Relaxed structures: Tl(0001) on La2SiO5(100) (X1 oxyorthosilicate structure)

The metal film is strained to fit the substrate, and the learned potential PET-MAD placed it. DFT then relaxed the substrate's upper half and the film's two nearest planes, with the rest of the film rigid.

The strained film alone (40 Tl atoms), relaxed in r2SCAN+rVV10:
40
Lattice="0 7.0313 0 -14.9259 0 0 0 0 29.0894" pbc="T T F"
Tl -4.841 2.48 15.249
Tl -13.709 3.489 15.196
Tl -4.839 5.996 15.228
Tl -13.705 6.992 15.213
Tl -7.819 0.402 15.273
Tl -10.777 1.905 15.346
Tl -7.819 3.91 15.277
Tl -10.774 5.42 15.294
Tl -1.888 0.959 15.354
Tl -1.896 4.47 15.353
Tl -14.774 1.734 17.916
Tl -14.782 5.241 17.917
Tl -11.828 0.199 17.993
Tl -5.843 0.856 17.954
Tl -8.821 2.29 17.997
Tl -2.89 2.914 18.006
Tl -11.829 3.722 17.987
Tl -5.841 4.381 17.956
Tl -8.823 5.806 17.982
Tl -2.895 6.432 18.002
Tl -7.815 0.434 20.557
Tl -1.844 1.137 20.557
Tl -10.8 1.841 20.557
Tl -4.829 2.544 20.557
Tl -13.785 3.247 20.557
Tl -7.815 3.95 20.557
Tl -1.844 4.653 20.557
Tl -10.8 5.356 20.557
Tl -4.829 6.059 20.557
Tl -13.785 6.763 20.557
Tl -5.824 0.669 23.316
Tl -14.78 1.372 23.316
Tl -8.81 2.075 23.316
Tl -2.839 2.778 23.316
Tl -11.795 3.481 23.316
Tl -5.824 4.184 23.316
Tl -14.78 4.888 23.316
Tl -8.81 5.591 23.316
Tl -2.839 6.294 23.316
Tl -11.795 6.997 23.316

The substrate's slab alone (16 La, 40 O and 8 Si atoms), relaxed in r2SCAN+rVV10:
64
Lattice="0 7.0313 0 -14.9259 0 0 0 0 29.0894" pbc="T T F"
O -14.473 2.082 5.517
O -7.01 2.082 5.517
O -9.521 3.376 5.5
O -2.059 3.376 5.5
O -11.643 5.598 5.518
O -4.18 5.598 5.518
O -9.131 6.892 5.501
O -1.668 6.892 5.501
La -11.868 3.272 5.561
La -4.406 3.272 5.561
La -14.246 6.788 5.561
La -6.784 6.788 5.561
Si -8.054 3.193 6.141
Si -0.591 3.193 6.141
Si -10.6 6.709 6.142
Si -3.137 6.709 6.142
O -11.616 1.001 6.192
O -4.153 1.001 6.192
O -14.501 4.517 6.192
O -7.038 4.517 6.192
O -8.333 2.943 7.774
O -0.87 2.943 7.774
O -12.096 3.306 7.822
O -4.633 3.306 7.822
O -10.321 6.459 7.774
O -2.858 6.459 7.774
O -14.023 6.822 7.823
O -6.56 6.822 7.823
La -12.117 0.99 8.697
La -4.654 0.99 8.697
La -14.003 4.506 8.697
La -6.54 4.506 8.697
La -8.4 0.771 8.993
La -0.937 0.771 8.993
La -10.256 4.286 8.993
La -2.793 4.287 8.993
O -10.302 1.939 9.839
O -2.839 1.939 9.839
O -8.354 5.455 9.84
O -0.891 5.455 9.84
O -14.054 2.285 9.889
O -6.591 2.285 9.889
O -12.064 5.801 9.889
O -4.602 5.801 9.889
O -7.891 0.739 11.488
O -0.429 0.739 11.488
Si -14.332 2.057 11.528
Si -6.869 2.057 11.528
O -10.765 4.254 11.488
O -3.302 4.254 11.488
Si -11.788 5.573 11.527
Si -4.325 5.573 11.527
La -10.529 1.978 12.107
La -3.066 1.978 12.107
O -7.908 3.179 12.134
O -0.445 3.179 12.134
La -8.128 5.493 12.108
La -0.665 5.493 12.108
O -10.749 6.694 12.134
O -3.286 6.694 12.134
O -12.87 1.883 12.179
O -5.407 1.883 12.179
O -13.25 5.398 12.178
O -5.787 5.398 12.178

The strained film alone (40 Tl atoms), relaxed in r2SCAN+rVV10:
40
Lattice="0 7.0313 0 -14.9259 0 0 0 0 29.0894" pbc="T T F"
Tl -7.996 0.463 14.532
Tl -2.025 1.166 14.532
Tl -10.981 1.869 14.532
Tl -5.011 2.572 14.532
Tl -13.966 3.276 14.532
Tl -7.996 3.979 14.532
Tl -2.025 4.682 14.532
Tl -10.981 5.385 14.532
Tl -5.011 6.088 14.531
Tl -13.966 6.791 14.532
Tl -12.015 0.244 17.243
Tl -6.045 0.947 17.243
Tl -0.075 1.65 17.243
Tl -9.03 2.353 17.243
Tl -3.06 3.056 17.243
Tl -12.015 3.759 17.243
Tl -6.045 4.462 17.243
Tl -0.075 5.166 17.243
Tl -9.03 5.869 17.243
Tl -3.06 6.572 17.243
Tl -8.007 0.494 19.838
Tl -2.037 1.197 19.838
Tl -10.992 1.901 19.838
Tl -5.022 2.604 19.838
Tl -13.977 3.307 19.838
Tl -8.007 4.01 19.838
Tl -2.037 4.713 19.838
Tl -10.992 5.416 19.838
Tl -5.022 6.119 19.838
Tl -13.977 6.823 19.838
Tl -11.987 0.025 22.596
Tl -6.017 0.729 22.596
Tl -0.047 1.432 22.596
Tl -9.002 2.135 22.596
Tl -3.032 2.838 22.596
Tl -11.987 3.541 22.596
Tl -6.017 4.244 22.596
Tl -0.047 4.947 22.596
Tl -9.002 5.651 22.596
Tl -3.032 6.354 22.596
